Relaxed structures: TiN(001) on TaN-ended Ta2N(10−11) (ε-Fe2N structure)

The metal film is strained to fit the substrate, and the learned potential PET-MAD placed it. DFT then relaxed the substrate's upper half and the film's two nearest planes, with the rest of the film rigid.

The substrate's slab alone (36 N and 72 Ta atoms), relaxed in r2SCAN+rVV10:
108
Lattice="-3.8615 -9.8264 0 12.5026 -4.9132 0 0 0 28.6832" pbc="T T F"
Ta 8.432 -13.109 5.5
Ta 3.146 -8.196 5.5
Ta 10.363 -8.196 5.5
Ta 5.077 -3.283 5.5
Ta 5.811 -12.616 5.998
Ta 0.526 -7.703 5.998
Ta 7.742 -7.703 5.998
Ta 2.456 -2.789 5.998
Ta 3.503 -10.792 6.497
Ta -1.783 -5.879 6.497
Ta 5.434 -5.879 6.497
Ta 0.148 -0.966 6.497
N -1.655 -10.675 6.634
N 5.561 -10.675 6.634
N 0.276 -5.761 6.634
N 7.492 -5.761 6.634
Ta 0.439 -10.612 6.986
Ta 7.656 -10.612 6.986
Ta 2.37 -5.699 6.986
Ta 9.586 -5.699 6.986
N 1.936 -12.081 7.172
N 9.152 -12.081 7.172
N 3.866 -7.167 7.172
N 11.083 -7.167 7.172
Ta -1.898 -8.73 7.468
Ta 5.319 -8.73 7.468
Ta 0.033 -3.817 7.468
Ta 7.249 -3.817 7.468
N 0.245 -8.614 7.834
N 7.462 -8.614 7.834
N 2.176 -3.701 7.834
N 9.393 -3.701 7.834
Ta 7.679 -13.416 8.128
Ta 2.393 -8.503 8.128
Ta 9.61 -8.503 8.128
Ta 4.324 -3.59 8.128
Ta 5.338 -11.567 8.697
Ta 0.053 -6.654 8.697
Ta 7.269 -6.654 8.697
Ta 1.983 -1.741 8.697
Ta 2.388 -11.347 9.16
Ta 9.604 -11.347 9.16
Ta 4.319 -6.433 9.16
Ta 11.535 -6.433 9.16
Ta 0.046 -9.472 9.782
Ta 7.263 -9.472 9.782
Ta 1.977 -4.559 9.782
Ta 9.194 -4.559 9.782
N 2.184 -9.366 10.05
N 9.401 -9.366 10.05
N 4.115 -4.453 10.05
N 11.331 -4.453 10.05
Ta -2.88 -9.257 10.294
Ta 4.337 -9.257 10.294
Ta -0.949 -4.343 10.294
Ta 6.267 -4.343 10.294
N 5.805 -10.789 10.628
N 0.52 -5.876 10.628
N 7.736 -5.876 10.628
N 2.45 -0.962 10.628
Ta 7.256 -12.321 10.945
Ta 1.97 -7.408 10.945
Ta 9.187 -7.408 10.945
Ta 3.901 -2.495 10.945
N 9.385 -12.244 11.16
N 4.099 -7.331 11.16
N 11.316 -7.331 11.16
N 6.03 -2.417 11.16
Ta 4.303 -12.097 11.403
Ta -0.983 -7.184 11.403
Ta 6.234 -7.184 11.403
Ta 0.948 -2.27 11.403
Ta 2.021 -10.284 11.96
Ta 9.238 -10.284 11.96
Ta 3.952 -5.371 11.96
Ta 11.168 -5.371 11.96
Ta -1.093 -9.999 12.601
Ta 6.124 -9.999 12.601
Ta 0.838 -5.086 12.601
Ta 8.054 -5.086 12.601
Ta 9.177 -13.092 13.154
Ta 3.891 -8.179 13.154
Ta 11.107 -8.179 13.154
Ta 5.822 -3.266 13.154
N -1.192 -8.066 13.431
N 6.024 -8.066 13.431
N 0.738 -3.153 13.431
N 7.955 -3.153 13.431
Ta 6.228 -12.977 13.544
Ta 0.942 -8.064 13.544
Ta 8.159 -8.064 13.544
Ta 2.873 -3.151 13.544
N 2.496 -9.534 14.004
N 9.712 -9.534 14.004
N 4.426 -4.621 14.004
N 11.643 -4.621 14.004
Ta 3.989 -11.055 14.09
Ta -1.297 -6.142 14.09
Ta 5.92 -6.142 14.09
Ta 0.634 -1.229 14.09
Ta 0.866 -10.842 14.405
Ta 8.083 -10.842 14.405
Ta 2.797 -5.928 14.405
Ta 10.013 -5.928 14.405
N 6.04 -11.159 14.551
N 0.754 -6.246 14.551
N 7.971 -6.246 14.551
N 2.685 -1.332 14.551

The strained film alone (64 N and 64 Ti atoms), relaxed in r2SCAN+rVV10:
128
Lattice="-3.8615 -9.8264 0 12.5026 -4.9132 0 0 0 28.6832" pbc="T T F"
N 7.492 -12.639 16.692
N 3.102 -12.332 16.692
N 10.02 -10.796 16.692
N 5.631 -10.489 16.692
N 1.241 -10.182 16.692
N -3.149 -9.875 16.692
N 8.159 -8.647 16.692
N 3.769 -8.34 16.692
N -0.621 -8.033 16.692
N 10.687 -6.804 16.692
N 6.297 -6.497 16.692
N 1.907 -6.19 16.692
N 8.825 -4.655 16.692
N 4.436 -4.348 16.692
N 0.046 -4.041 16.692
N 2.574 -2.198 16.692
Ti 5.298 -12.485 16.849
Ti 7.826 -10.643 16.849
Ti 3.436 -10.336 16.849
Ti -0.954 -10.029 16.849
Ti 10.354 -8.8 16.849
Ti 5.964 -8.493 16.849
Ti 1.575 -8.186 16.849
Ti -2.815 -7.879 16.849
Ti 8.492 -6.651 16.849
Ti 4.103 -6.344 16.849
Ti -0.287 -6.037 16.849
Ti 11.021 -4.808 16.849
Ti 6.631 -4.501 16.849
Ti 2.241 -4.194 16.849
Ti 4.769 -2.352 16.849
Ti 0.38 -2.045 16.849
N 5.298 -12.485 18.842
N 7.826 -10.643 18.842
N 3.436 -10.336 18.842
N -0.953 -10.028 18.842
N 10.354 -8.8 18.842
N 5.965 -8.493 18.842
N 1.575 -8.186 18.842
N -2.815 -7.879 18.842
N 8.493 -6.651 18.842
N 4.103 -6.344 18.842
N -0.287 -6.037 18.842
N 11.021 -4.808 18.842
N 6.631 -4.501 18.842
N 2.241 -4.194 18.842
N 4.77 -2.352 18.842
N 0.38 -2.045 18.842
Ti 7.493 -12.639 18.863
Ti 3.103 -12.332 18.863
Ti 10.021 -10.796 18.863
Ti 5.631 -10.489 18.863
Ti 1.241 -10.182 18.863
Ti -3.148 -9.875 18.863
Ti 8.159 -8.647 18.863
Ti 3.77 -8.34 18.863
Ti -0.62 -8.032 18.863
Ti 10.688 -6.804 18.863
Ti 6.298 -6.497 18.863
Ti 1.908 -6.19 18.863
Ti 8.826 -4.655 18.863
Ti 4.436 -4.348 18.863
Ti 0.046 -4.04 18.863
Ti 2.575 -2.198 18.863
N 7.491 -12.639 20.973
Ti 5.297 -12.485 20.973
N 3.102 -12.332 20.973
N 10.02 -10.797 20.973
Ti 7.825 -10.643 20.973
N 5.63 -10.489 20.973
Ti 3.435 -10.336 20.973
N 1.24 -10.182 20.973
Ti -0.955 -10.029 20.973
N -3.15 -9.875 20.973
Ti 10.353 -8.801 20.973
N 8.158 -8.647 20.973
Ti 5.963 -8.493 20.973
N 3.768 -8.34 20.973
Ti 1.574 -8.186 20.973
N -0.621 -8.033 20.973
Ti -2.816 -7.879 20.973
N 10.686 -6.805 20.973
Ti 8.491 -6.651 20.973
N 6.296 -6.498 20.973
Ti 4.102 -6.344 20.973
N 1.907 -6.19 20.973
Ti -0.288 -6.037 20.973
Ti 11.02 -4.809 20.973
N 8.825 -4.655 20.973
Ti 6.63 -4.502 20.973
N 4.435 -4.348 20.973
Ti 2.24 -4.194 20.973
N 0.045 -4.041 20.973
Ti 4.768 -2.352 20.973
N 2.573 -2.198 20.973
Ti 0.379 -2.045 20.973
Ti 7.491 -12.639 23.086
N 5.297 -12.485 23.086
Ti 3.102 -12.332 23.086
Ti 10.02 -10.797 23.086
N 7.825 -10.643 23.086
Ti 5.63 -10.489 23.086
N 3.435 -10.336 23.086
Ti 1.24 -10.182 23.086
N -0.955 -10.029 23.086
Ti -3.15 -9.875 23.086
N 10.353 -8.801 23.086
Ti 8.158 -8.647 23.086
N 5.963 -8.493 23.086
Ti 3.768 -8.34 23.086
N 1.574 -8.186 23.086
Ti -0.621 -8.033 23.086
N -2.816 -7.879 23.086
Ti 10.686 -6.805 23.086
N 8.491 -6.651 23.086
Ti 6.296 -6.498 23.086
N 4.102 -6.344 23.086
Ti 1.907 -6.19 23.086
N -0.288 -6.037 23.086
N 11.02 -4.809 23.086
Ti 8.825 -4.655 23.086
N 6.63 -4.502 23.086
Ti 4.435 -4.348 23.086
N 2.24 -4.194 23.086
Ti 0.045 -4.041 23.086
N 4.768 -2.352 23.086
Ti 2.573 -2.198 23.086
N 0.379 -2.045 23.086
